Relaxed structures from a DFT study of a vacancy of S beside a vacancy of S in the same plane in free-standing monolayer 1T-SnS2

They can include metastable forms and reference structures, such as a clean host or a free molecule. Learned potentials proposed many of the starting structures, and made any amorphous part.

A slab (S70Sn36, charge -1, net moment 1 μB), relaxed in HSE06:
106
Lattice="21.9573 0 0 -10.9787 19.0156 0 0 0 19" pbc="T T F"
S 0.124 4.071 7.687
S 3.938 4.303 7.758
S -1.939 7.41 7.811
S 1.942 0.963 7.943
S 1.887 7.402 7.885
S 16.26 7.475 7.867
S 0.014 10.565 7.949
S 5.556 1.013 8.011
S 7.415 4.228 8.016
S 5.551 7.44 7.999
S -3.689 10.559 7.988
S 3.676 10.566 8.038
S -1.825 13.716 8.024
S -3.646 16.86 8.048
S 9.187 1.043 8.058
S 12.811 1.042 8.109
S 11.01 4.231 8.087
S 14.655 4.207 8.114
S 9.168 7.429 8.076
S 12.762 7.416 8.076
S 7.34 10.614 8.111
S 10.961 10.625 8.135
S 14.582 10.622 8.062
S -5.502 13.725 8.078
S 1.841 13.727 8.054
S 5.5 13.75 8.138
S -7.325 16.848 8.12
S 0.015 16.884 8.066
S 3.667 16.896 8.133
S 16.441 1.051 8.204
S 18.379 4.197 8.195
S 9.16 13.824 8.238
S 12.767 13.811 8.2
S 19.952 1.128 8.28
S 7.323 16.924 8.262
S 10.958 17.092 8.441
Sn 2.066 3.205 8.893
Sn 18.087 6.446 9.1
Sn 0.062 6.186 9.153
Sn 5.564 3.137 9.409
Sn 3.703 6.328 9.365
Sn -1.803 9.45 9.359
Sn 1.814 9.469 9.423
Sn 16.435 9.545 9.438
Sn 9.173 3.159 9.514
Sn 7.34 6.342 9.479
Sn 10.964 6.348 9.542
Sn 14.572 6.329 9.508
Sn 5.491 9.512 9.503
Sn 12.783 9.537 9.539
Sn 0 12.645 9.46
Sn -3.654 12.66 9.476
Sn 3.655 12.665 9.522
Sn -5.484 15.845 9.541
Sn -1.823 15.825 9.494
Sn 1.832 15.83 9.531
Sn -7.319 19.001 9.501
Sn -3.634 18.992 9.48
Sn 0.005 18.998 9.528
Sn 16.468 3.145 9.649
Sn 12.804 3.157 9.553
Sn 9.144 9.535 9.562
Sn -7.33 12.707 9.562
Sn 7.316 12.704 9.609
Sn 5.484 15.855 9.629
Sn 3.648 19.014 9.604
Sn 10.968 12.731 9.652
Sn -9.149 15.911 9.714
Sn 18.285 0.028 9.753
Sn -1.745 3.143 9.798
Sn 9.138 15.923 9.778
Sn -0.009 0.19 10.02
S 1.898 5.076 10.656
S 3.615 2.2 10.758
S -3.64 8.314 10.771
S -0.015 8.394 10.79
S 7.325 2.119 10.934
S 5.495 5.266 10.854
S 16.507 5.388 10.886
S 3.631 8.38 10.876
S 14.657 8.46 10.924
S -1.833 11.539 10.872
S -5.457 11.568 10.949
S 1.807 11.561 10.91
S -0.014 14.741 10.943
S -5.421 17.979 10.949
S 10.955 2.11 10.988
S 9.142 5.286 10.966
S 12.791 5.303 10.995
S 7.304 8.436 10.964
S 10.976 8.457 10.999
S 5.453 11.575 10.994
S 12.825 11.607 11.031
S -7.249 14.742 11.046
S 3.615 14.747 11.009
S -3.634 14.755 10.952
S -1.82 17.938 10.954
S 1.79 17.937 11.005
S 14.558 2.145 11.053
S 9.136 11.604 11.057
S 7.261 14.737 11.115
S 5.395 17.935 11.099
S 18.095 2.095 11.217
S 10.994 14.781 11.166
S -8.852 17.889 11.19
S 8.953 17.889 11.313

A slab (S70Sn36, charge -1, net moment 1 μB), relaxed in HSE06:
106
Lattice="21.9573 0 0 -10.9787 19.0156 0 0 0 19" pbc="T T F"
S 0.055 4.189 7.668
S 3.926 4.316 7.725
S 2.035 7.504 7.689
S -1.888 7.26 7.823
S 1.889 0.992 7.934
S 16.29 7.443 7.904
S 0.043 10.571 7.917
S 5.528 1.023 8.015
S 7.4 4.236 8.027
S 5.608 7.449 7.962
S -3.715 10.548 7.972
S 3.714 10.613 8.003
S -1.833 13.71 8.028
S 9.169 1.041 8.077
S 12.797 1.039 8.137
S 11.003 4.231 8.115
S 14.63 4.203 8.148
S 9.187 7.433 8.093
S 12.769 7.4 8.101
S 7.372 10.628 8.113
S 14.594 10.608 8.073
S -5.503 13.717 8.078
S 1.842 13.722 8.064
S 5.51 13.763 8.149
S -7.346 16.869 8.117
S -3.651 16.868 8.055
S -0.002 16.886 8.083
S 16.427 1.042 8.235
S 18.357 4.165 8.239
S 10.967 10.626 8.152
S 9.167 13.824 8.249
S 12.768 13.809 8.204
S 3.662 16.895 8.155
S 19.939 1.141 8.312
S 7.316 16.925 8.276
S 10.952 17.101 8.454
Sn 2.03 3.24 8.858
Sn 0.225 6.341 8.854
Sn 18.067 6.394 9.191
Sn 3.752 6.356 9.289
Sn -1.807 9.438 9.334
Sn 1.858 9.515 9.347
Sn 5.551 3.144 9.408
Sn 16.44 9.532 9.449
Sn 3.631 0.009 9.493
Sn 9.161 3.159 9.536
Sn 14.562 6.322 9.544
Sn 7.354 6.351 9.487
Sn 5.519 9.531 9.484
Sn -3.654 12.648 9.475
Sn -0.004 12.643 9.457
Sn 3.667 12.678 9.531
Sn -5.494 15.848 9.539
Sn -1.834 15.82 9.506
Sn -3.652 18.993 9.492
Sn 12.787 3.151 9.585
Sn 10.965 6.348 9.57
Sn 9.16 9.539 9.581
Sn 12.793 9.534 9.562
Sn -7.326 12.703 9.564
Sn 7.326 12.71 9.624
Sn 1.82 15.825 9.55
Sn 5.48 15.852 9.649
Sn -0.012 18.993 9.552
Sn 3.631 19.003 9.63
Sn 16.44 3.133 9.685
Sn 10.978 12.73 9.665
Sn -9.151 15.913 9.713
Sn 18.271 0.009 9.767
Sn 9.139 15.918 9.79
Sn 20.146 3.111 9.886
Sn -0.029 0.187 10.055
S 1.779 5.209 10.519
S 0.063 8.206 10.637
S 3.577 2.249 10.741
S 5.459 5.283 10.836
S -3.644 8.298 10.794
S 3.621 8.381 10.81
S 7.293 2.124 10.944
S 14.675 8.453 10.95
S -1.814 11.528 10.872
S 1.804 11.531 10.899
S -5.449 17.998 10.947
S 10.941 2.101 11.017
S 9.126 5.294 10.99
S 12.778 5.295 11.032
S 16.482 5.373 10.951
S 7.308 8.441 10.97
S 10.975 8.457 11.025
S -5.447 11.564 10.952
S 5.457 11.583 11
S 12.836 11.619 11.047
S -7.257 14.747 11.046
S -3.637 14.743 10.954
S -0.027 14.724 10.954
S 3.615 14.737 11.03
S -1.84 17.934 10.971
S 1.774 17.931 11.03
S 14.539 2.125 11.089
S 9.143 11.609 11.074
S 7.26 14.737 11.132
S 5.386 17.927 11.124
S 11.003 14.785 11.175
S -8.858 17.902 11.188
S 18.095 2.074 11.256
S 8.943 17.883 11.332

A slab (S70Sn36, charge -2), relaxed in HSE06:
106
Lattice="21.9573 0 0 -10.9787 19.0156 0 0 0 19" pbc="T T F"
S 0.139 4.015 7.732
S 3.93 4.31 7.8
S -1.98 7.534 7.767
S 1.986 0.956 7.937
S 16.252 7.489 7.857
S 5.576 1.02 7.99
S 9.198 1.055 8.024
S 7.412 4.235 8.013
S -3.697 10.599 7.994
S 0.027 10.579 7.978
S -1.817 13.731 8.005
S 1.841 13.73 8.043
S -3.641 16.868 8.016
S 0.023 16.895 8.029
S 12.821 1.052 8.065
S 11.016 4.242 8.061
S 14.672 4.218 8.084
S 1.76 7.331 8.095
S 5.501 7.43 8.057
S 9.149 7.429 8.079
S 12.759 7.423 8.064
S 3.644 10.53 8.093
S 7.315 10.597 8.128
S 10.951 10.619 8.129
S 14.578 10.627 8.056
S -5.508 13.736 8.063
S 5.488 13.731 8.129
S -7.317 16.841 8.099
S 3.67 16.901 8.095
S 16.447 1.063 8.157
S 19.953 1.07 8.189
S 18.408 4.216 8.157
S 9.151 13.808 8.221
S 12.765 13.805 8.186
S 7.319 16.91 8.226
S 10.964 17.065 8.396
Sn 2.067 3.196 8.933
Sn 18.144 6.489 9.045
Sn 5.561 3.137 9.414
Sn -1.8 9.462 9.377
Sn -5.512 9.556 9.434
Sn -3.625 18.999 9.449
Sn 9.18 3.165 9.491
Sn 12.823 3.167 9.514
Sn -0.117 6.086 9.507
Sn 3.642 6.316 9.459
Sn 7.322 6.34 9.493
Sn 14.599 6.337 9.487
Sn 10.968 6.352 9.526
Sn 1.772 9.444 9.518
Sn 12.784 9.537 9.53
Sn -0.002 12.648 9.464
Sn -3.656 12.677 9.464
Sn 3.641 12.659 9.528
Sn -5.479 15.847 9.519
Sn -1.817 15.832 9.459
Sn 1.838 15.837 9.499
Sn -7.3 18.99 9.487
Sn 0.017 19.008 9.486
Sn 14.642 0.012 9.561
Sn 16.509 3.16 9.616
Sn 5.463 9.498 9.552
Sn 9.133 9.531 9.565
Sn -7.331 12.709 9.554
Sn 7.305 12.696 9.605
Sn 10.963 12.728 9.638
Sn 5.483 15.856 9.598
Sn 18.293 0.041 9.708
Sn -1.649 3.12 9.665
Sn -9.149 15.91 9.694
Sn 9.133 15.922 9.743
Sn -0.004 0.187 9.943
S 3.655 2.145 10.772
S 1.983 4.97 10.783
S 16.54 5.399 10.846
S -3.664 8.334 10.775
S 7.347 2.112 10.915
S 5.519 5.25 10.884
S 14.652 8.468 10.913
S -5.474 11.586 10.946
S -1.859 11.591 10.873
S 1.815 11.615 10.939
S -3.635 14.78 10.93
S -0.011 14.77 10.921
S -1.808 17.948 10.916
S -5.403 17.97 10.927
S 10.971 2.115 10.951
S 14.569 2.154 11.01
S 9.159 5.283 10.955
S 12.807 5.306 10.967
S 3.635 8.385 10.966
S 7.312 8.434 10.986
S 10.976 8.457 10.991
S -0.061 8.594 10.956
S 5.454 11.588 11.011
S 12.816 11.611 11.021
S -7.253 14.749 11.03
S 3.621 14.77 10.989
S 1.8 17.952 10.963
S 9.136 11.607 11.053
S 7.262 14.741 11.092
S 10.987 14.782 11.143
S 5.402 17.938 11.055
S 18.085 2.073 11.182
S -8.858 17.884 11.165
S 8.958 17.89 11.268

A slab (S70Sn36, charge +2), relaxed in rev-vdW-DF2:
106
Lattice="22.0974 0 0 -11.0487 19.1369 0 0 0 19" pbc="T T F"
S 3.882 4.34 7.636
S 2.017 7.571 7.636
S -0.041 4.229 7.843
S 5.628 7.502 7.844
S 1.744 1.039 7.864
S 5.538 1.055 7.872
S 7.453 4.264 7.897
S -1.911 7.37 7.864
S 16.449 7.45 7.897
S -3.711 10.612 7.934
S 0 10.647 7.872
S 3.736 10.702 7.898
S 10.994 16.899 7.897
S -7.397 16.996 7.934
S 9.231 1.057 7.981
S 11.104 4.247 8.025
S 12.892 7.424 8.018
S 9.26 7.457 7.962
S 11.057 10.636 7.984
S 14.712 10.635 7.968
S 7.405 10.67 7.963
S -5.539 13.813 7.973
S -1.853 13.819 7.961
S 1.848 13.844 7.982
S 9.192 13.832 8.019
S 12.883 13.802 7.968
S 5.547 13.872 8.025
S -3.69 17.002 7.961
S 0.005 17.014 8.014
S 12.925 1.058 8.083
S 14.809 4.216 8.146
S 3.696 17.044 8.084
S 7.372 17.096 8.147
S 16.622 1.091 8.224
S 20.281 1.281 8.435
S 18.617 4.166 8.435
Sn 2.026 3.348 8.917
Sn 0.23 6.459 8.916
Sn 3.789 6.44 9.239
Sn 3.685 0.021 9.344
Sn 5.59 3.201 9.307
Sn 18.204 6.462 9.292
Sn -1.822 9.559 9.343
Sn 1.884 9.62 9.307
Sn 11.015 18.913 9.293
Sn 7.41 6.394 9.394
Sn 5.56 9.599 9.394
Sn 16.542 9.597 9.432
Sn -3.68 12.757 9.445
Sn -0.002 12.764 9.428
Sn 12.899 15.907 9.433
Sn -5.524 15.951 9.445
Sn -3.679 19.133 9.428
Sn 9.226 3.185 9.459
Sn 11.043 6.378 9.502
Sn 14.665 6.363 9.55
Sn 9.219 9.575 9.469
Sn 12.879 9.571 9.479
Sn 11.046 12.747 9.479
Sn 3.688 12.776 9.46
Sn 7.362 12.753 9.503
Sn 14.728 12.756 9.464
Sn -1.846 15.945 9.471
Sn 1.83 15.946 9.516
Sn -0.007 19.128 9.515
Sn 12.877 3.173 9.569
Sn 5.503 15.944 9.57
Sn 9.16 15.897 9.551
Sn 3.667 19.128 9.624
Sn 16.549 3.162 9.774
Sn 7.329 19.13 9.775
Sn -1.8 3.212 10.238
S 1.834 5.312 10.59
S 3.546 2.237 10.681
S 0.027 8.332 10.68
S 5.492 5.318 10.791
S 3.668 8.476 10.791
S 7.303 2.139 10.891
S 9.174 5.316 10.944
S -3.617 8.419 10.859
S 7.35 8.496 10.907
S -1.829 11.628 10.891
S 1.821 11.634 10.891
S -5.504 11.678 10.943
S 5.508 11.665 10.944
S -7.37 14.91 10.943
S -3.697 14.876 10.941
S -5.576 18.118 10.891
S -9.249 18.174 10.86
S 10.991 2.119 11.006
S 12.857 5.326 11.041
S 11.048 8.515 10.973
S 14.756 8.526 10.96
S 9.215 11.69 10.973
S 12.902 11.702 10.961
S -0.027 14.848 10.96
S 3.648 14.838 11.007
S 7.358 14.85 11.042
S 11.078 14.895 10.96
S 1.793 18.046 11.041
S -1.886 18.068 10.96
S 14.636 2.117 11.139
S 16.598 5.418 11.051
S 5.468 17.996 11.139
S 9.308 18.044 11.052
S 18.205 2.006 11.364

A slab (S70Sn36, charge +1, net moment 1 μB), relaxed in rev-vdW-DF2:
106
Lattice="22.0974 0 0 -11.0487 19.1369 0 0 0 19" pbc="T T F"
S 3.882 4.331 7.633
S 2.01 7.574 7.634
S -0.041 4.228 7.83
S 5.639 7.507 7.841
S 1.763 1.048 7.854
S 5.529 1.059 7.873
S 7.45 4.259 7.899
S -1.892 7.379 7.861
S 16.456 7.449 7.924
S -3.713 10.612 7.942
S 0 10.635 7.877
S 3.732 10.699 7.901
S 10.998 16.903 7.921
S -7.395 16.99 7.938
S 9.235 1.056 7.986
S 11.102 4.236 8.028
S 12.903 7.425 8.024
S 9.256 7.459 7.964
S 11.058 10.635 7.99
S 14.717 10.623 7.978
S 7.407 10.662 7.964
S -5.53 13.815 7.978
S -1.86 13.823 7.969
S 1.851 13.845 7.988
S 9.2 13.837 8.023
S 12.877 13.809 7.977
S 5.538 13.873 8.028
S -3.688 16.989 7.967
S 0.003 17.009 8.021
S 12.914 1.059 8.087
S 3.692 17.03 8.087
S 7.369 17.09 8.15
S 16.622 1.09 8.229
S 14.804 4.214 8.151
S 20.246 1.286 8.416
S 18.604 4.133 8.419
Sn 2.025 3.343 8.909
Sn 0.228 6.458 8.911
Sn 3.788 6.438 9.235
Sn 3.677 0.018 9.348
Sn 5.586 3.196 9.309
Sn 18.22 6.445 9.327
Sn 1.88 9.616 9.312
Sn 11.012 18.934 9.321
Sn 7.41 6.392 9.393
Sn -1.827 9.552 9.352
Sn 5.559 9.597 9.394
Sn 16.547 9.591 9.449
Sn -0.006 12.758 9.436
Sn 12.898 15.911 9.445
Sn -3.685 19.129 9.432
Sn 9.224 3.182 9.462
Sn 11.045 6.376 9.505
Sn 9.22 9.574 9.472
Sn 12.882 9.569 9.487
Sn 11.047 12.748 9.486
Sn -3.682 12.752 9.453
Sn 3.687 12.774 9.464
Sn 7.364 12.754 9.505
Sn 14.728 12.754 9.473
Sn -5.528 15.948 9.451
Sn -1.849 15.941 9.478
Sn 1.829 15.942 9.522
Sn -0.009 19.125 9.521
Sn 12.878 3.172 9.573
Sn 14.672 6.36 9.56
Sn 5.505 15.943 9.573
Sn 9.163 15.903 9.558
Sn 3.667 19.126 9.627
Sn 16.551 3.16 9.778
Sn 7.332 19.13 9.777
Sn -1.806 3.207 10.206
S 1.819 5.3 10.585
S 3.545 2.241 10.682
S 0.033 8.325 10.684
S 5.495 5.312 10.79
S 3.667 8.479 10.791
S 7.3 2.147 10.895
S 9.165 5.31 10.946
S -3.629 8.453 10.882
S 7.35 8.494 10.907
S -1.837 11.622 10.9
S 1.829 11.625 10.897
S 5.5 11.658 10.947
S -3.699 14.874 10.948
S -9.223 18.144 10.877
S -5.585 18.112 10.896
S 10.989 2.118 11.01
S 12.858 5.32 11.045
S 11.044 8.52 10.977
S 14.752 8.523 10.972
S -5.5 11.67 10.954
S 9.219 11.681 10.977
S 12.89 11.693 10.97
S 3.648 14.835 11.011
S -7.374 14.916 10.951
S -0.029 14.852 10.967
S 7.357 14.852 11.044
S 11.077 14.891 10.969
S 1.787 18.04 11.045
S -1.883 18.062 10.965
S 14.633 2.122 11.143
S 16.57 5.398 11.076
S 5.474 17.988 11.143
S 9.281 18.028 11.073
S 18.209 2.005 11.367

A slab (S70Sn36), relaxed in rev-vdW-DF2:
106
Lattice="22.0974 0 0 -11.0487 19.1369 0 0 0 19" pbc="T T F"
S 2.028 7.546 7.627
S 0.002 4.182 7.74
S 3.92 4.335 7.668
S -1.895 7.357 7.812
S 1.866 0.995 7.916
S 7.448 4.255 7.95
S 5.634 7.505 7.88
S 16.419 7.475 7.875
S -3.712 10.602 7.921
S 0.008 10.627 7.86
S 3.739 10.685 7.919
S 5.544 1.028 7.955
S 9.23 1.049 8.015
S 12.868 7.448 8.038
S 9.248 7.475 8.007
S 7.414 10.699 8.023
S 14.689 10.669 8.003
S -5.534 13.809 8.014
S -1.847 13.798 7.97
S 1.854 13.822 7.998
S -3.683 16.967 7.995
S 0.007 16.993 8.028
S 12.892 1.047 8.094
S 11.082 4.25 8.051
S 14.769 4.218 8.129
S 11.048 10.69 8.066
S 5.546 13.867 8.079
S 12.85 13.896 8.127
S -7.393 16.97 8.056
S 3.69 17.01 8.11
S 16.565 1.06 8.236
S 9.228 13.925 8.174
S 7.375 17.06 8.245
S 18.534 4.172 8.31
S 20.084 1.214 8.376
S 11.016 17.212 8.394
Sn 2.047 3.251 8.877
Sn 0.227 6.391 8.855
Sn 18.187 6.431 9.23
Sn 3.78 6.398 9.254
Sn -1.821 9.522 9.309
Sn 1.878 9.583 9.302
Sn 5.586 3.165 9.373
Sn 7.402 6.39 9.433
Sn 5.559 9.596 9.425
Sn 16.537 9.593 9.423
Sn 0 12.739 9.429
Sn 3.658 -0.002 9.473
Sn 9.219 3.177 9.5
Sn 11.034 6.385 9.529
Sn 14.654 6.359 9.539
Sn 9.218 9.598 9.523
Sn 12.87 9.593 9.518
Sn -3.682 12.741 9.453
Sn -7.376 12.783 9.528
Sn 3.694 12.766 9.487
Sn -5.531 15.95 9.51
Sn -1.846 15.929 9.483
Sn 1.836 15.934 9.529
Sn -3.677 19.115 9.465
Sn -0.01 19.115 9.531
Sn 12.87 3.168 9.574
Sn 7.376 12.793 9.575
Sn 11.046 12.807 9.618
Sn 5.52 15.956 9.632
Sn 3.659 19.122 9.636
Sn 16.545 3.145 9.738
Sn -9.211 16.003 9.677
Sn 18.393 0.006 9.814
Sn 9.198 16.012 9.77
Sn -0.013 0.15 10.045
Sn -1.815 3.15 10.046
S 1.793 5.242 10.547
S 0.02 8.282 10.638
S 3.586 2.269 10.758
S 5.494 5.319 10.828
S -3.617 8.382 10.812
S 3.65 8.446 10.797
S 7.336 2.145 10.943
S 7.344 8.494 10.944
S -1.825 11.584 10.874
S 1.814 11.598 10.891
S 10.996 2.117 11.025
S 9.176 5.321 10.977
S 12.85 5.332 11.044
S 16.57 5.41 11.012
S 11.046 8.512 11.009
S 14.758 8.516 10.958
S -5.475 11.631 10.957
S 5.487 11.64 10.98
S 12.915 11.677 11.036
S -7.301 14.839 11.046
S -3.667 14.843 10.964
S -0.023 14.823 10.963
S 3.63 14.822 11.035
S -1.853 18.048 10.98
S -5.488 18.108 10.956
S 14.619 2.143 11.136
S 9.201 11.674 11.056
S 7.315 14.821 11.137
S 1.778 18.037 11.051
S 11.076 14.868 11.174
S -8.901 17.995 11.206
S 5.42 18.024 11.17
S 18.178 2.074 11.358
S 9.018 17.974 11.373

A slab (S70Sn36, charge -1, net moment 1 μB), relaxed in rev-vdW-DF2:
106
Lattice="22.0974 0 0 -11.0487 19.1369 0 0 0 19" pbc="T T F"
S 0.056 4.107 7.67
S 3.932 4.332 7.701
S -1.948 7.429 7.77
S 1.945 7.49 7.768
S 16.386 7.501 7.844
S 1.913 0.985 7.889
S 5.598 7.495 7.927
S -3.711 10.615 7.934
S 0.018 10.636 7.891
S 5.572 1.027 7.955
S 9.238 1.051 8.015
S 7.452 4.253 7.962
S 11.081 4.255 8.046
S 9.235 7.476 8.022
S 12.85 7.456 8.032
S 3.713 10.652 7.966
S 7.398 10.688 8.047
S 14.684 10.68 8.008
S -5.535 13.814 8.022
S -1.834 13.808 7.977
S 1.852 13.823 8.006
S -3.673 16.969 7.998
S 0.012 16.995 8.025
S 12.895 1.05 8.074
S 14.756 4.226 8.086
S 11.037 10.687 8.075
S 5.541 13.853 8.083
S 12.851 13.894 8.13
S -7.379 16.961 8.056
S 3.693 17.009 8.093
S 16.561 1.056 8.181
S 18.517 4.195 8.189
S 9.224 13.916 8.172
S 7.375 17.048 8.216
S 20.087 1.179 8.272
S 11.025 17.203 8.364
Sn 2.046 3.24 8.888
Sn 0.108 6.297 9.043
Sn 18.206 6.462 9.138
Sn 3.738 6.383 9.32
Sn -1.815 9.518 9.342
Sn 5.585 3.164 9.384
Sn 1.844 9.551 9.376
Sn 16.543 9.599 9.423
Sn 0.002 12.732 9.443
Sn 9.224 3.18 9.503
Sn 7.388 6.387 9.457
Sn 11.034 6.388 9.53
Sn 14.666 6.366 9.511
Sn 5.537 9.583 9.468
Sn 9.209 9.596 9.538
Sn 12.869 9.594 9.521
Sn -3.676 12.74 9.461
Sn -7.374 12.785 9.536
Sn 3.686 12.755 9.504
Sn -5.524 15.949 9.516
Sn -1.838 15.928 9.484
Sn 1.843 15.934 9.524
Sn -7.377 19.134 9.471
Sn -3.668 19.117 9.467
Sn 0 19.12 9.524
Sn 12.882 3.174 9.552
Sn 7.37 12.79 9.583
Sn 11.043 12.809 9.62
Sn 5.524 15.96 9.616
Sn 3.671 19.132 9.606
Sn 16.567 3.16 9.665
Sn -9.209 16.008 9.671
Sn 9.202 16.021 9.748
Sn 18.405 0.026 9.761
Sn -1.774 3.183 9.859
Sn -0.003 0.177 9.976
S 1.869 5.164 10.646
S 3.605 2.238 10.769
S -3.653 8.374 10.804
S 0.006 8.412 10.771
S 7.349 2.14 10.95
S 5.508 5.307 10.858
S 16.612 5.413 10.945
S 3.654 8.442 10.865
S -1.831 11.607 10.893
S 1.819 11.621 10.92
S 11.016 2.124 11.017
S 9.193 5.32 10.986
S 12.867 5.333 11.027
S 7.351 8.498 10.972
S 11.046 8.513 11.016
S 14.756 8.518 10.951
S -5.49 11.636 10.965
S 5.497 11.651 11.004
S 12.911 11.682 11.041
S -7.306 14.844 11.05
S -0.016 14.834 10.967
S 3.643 14.843 11.033
S -3.663 14.854 10.97
S 1.798 18.048 11.037
S -5.476 18.101 10.96
S -1.842 18.051 10.978
S 14.647 2.155 11.094
S 9.2 11.679 11.064
S 7.321 14.836 11.127
S 5.437 18.041 11.134
S 11.073 14.878 11.166
S -8.918 17.999 11.192
S 18.211 2.103 11.272
S 9.028 17.999 11.33

A slab (S70Sn36, charge -2), relaxed in rev-vdW-DF2:
106
Lattice="22.0974 0 0 -11.0487 19.1369 0 0 0 19" pbc="T T F"
S 0.103 4.057 7.712
S -1.965 7.553 7.744
S 3.928 4.337 7.76
S 16.381 7.516 7.818
S 1.957 0.973 7.902
S 5.592 1.029 7.944
S 0.028 10.644 7.932
S -3.709 10.655 7.939
S 9.25 1.059 7.989
S 12.901 1.053 8.032
S 14.77 4.233 8.038
S 7.45 4.258 7.968
S 11.083 4.26 8.023
S 1.77 7.384 8.035
S 5.535 7.479 8.006
S 9.209 7.47 8.034
S 12.844 7.46 8.014
S 3.676 10.603 8.04
S 14.677 10.684 8
S -5.541 13.823 8.01
S -1.825 13.82 7.963
S 1.854 13.82 8.006
S -7.371 16.951 8.044
S -3.669 16.974 7.973
S 0.021 17.002 7.997
S 16.567 1.055 8.119
S 18.544 4.212 8.114
S 7.365 10.663 8.08
S 11.023 10.678 8.077
S 5.525 13.823 8.088
S 12.845 13.885 8.125
S 3.694 17.004 8.061
S 20.093 1.104 8.167
S 9.212 13.895 8.168
S 7.371 17.021 8.184
S 11.029 17.171 8.329
Sn 2.05 3.233 8.942
Sn 18.273 6.502 9.062
Sn 5.581 3.162 9.4
Sn 3.666 6.362 9.442
Sn -1.814 9.527 9.367
Sn -5.543 9.608 9.415
Sn -3.678 12.754 9.448
Sn -3.658 19.121 9.442
Sn 9.23 3.183 9.487
Sn 12.904 3.18 9.512
Sn -0.114 6.171 9.488
Sn 7.367 6.378 9.48
Sn 11.039 6.386 9.518
Sn 14.697 6.371 9.47
Sn 1.793 9.509 9.494
Sn 5.503 9.56 9.535
Sn 12.869 9.59 9.51
Sn -0.001 12.73 9.453
Sn 3.669 12.74 9.522
Sn -7.376 12.784 9.531
Sn -5.519 15.949 9.498
Sn -1.832 15.933 9.456
Sn 1.849 15.936 9.502
Sn -7.357 19.118 9.468
Sn 0.014 19.127 9.489
Sn 14.738 0.006 9.56
Sn 16.615 3.171 9.6
Sn 9.194 9.586 9.551
Sn 7.356 12.774 9.593
Sn 11.035 12.802 9.616
Sn 5.521 15.956 9.595
Sn 18.419 0.035 9.706
Sn -1.675 3.161 9.698
Sn -9.211 16.005 9.662
Sn 9.196 16.017 9.725
Sn 0.003 0.174 9.903
S 3.646 2.168 10.793
S 1.986 5.029 10.818
S -3.682 8.394 10.801
S 7.373 2.13 10.94
S 5.543 5.287 10.904
S 16.654 5.421 10.874
S 14.751 8.516 10.929
S -1.867 11.656 10.896
S -5.455 18.085 10.946
S -1.827 18.06 10.948
S 11.034 2.127 10.984
S 14.673 2.17 11.037
S 9.214 5.313 10.98
S 12.895 5.337 10.991
S 3.659 8.441 10.98
S 7.359 8.487 11.006
S 11.052 8.507 11.01
S -0.055 8.634 10.97
S -5.506 11.651 10.958
S 1.827 11.674 10.958
S 5.493 11.659 11.035
S 12.901 11.678 11.033
S -7.309 14.846 11.038
S -3.666 14.873 10.951
S -0.013 14.859 10.952
S 3.646 14.861 11.022
S 1.812 18.064 10.999
S 9.201 11.675 11.071
S 7.321 14.835 11.115
S 5.451 18.051 11.087
S 18.206 2.088 11.211
S 11.063 14.873 11.153
S -8.924 17.995 11.175
S 9.026 17.999 11.288
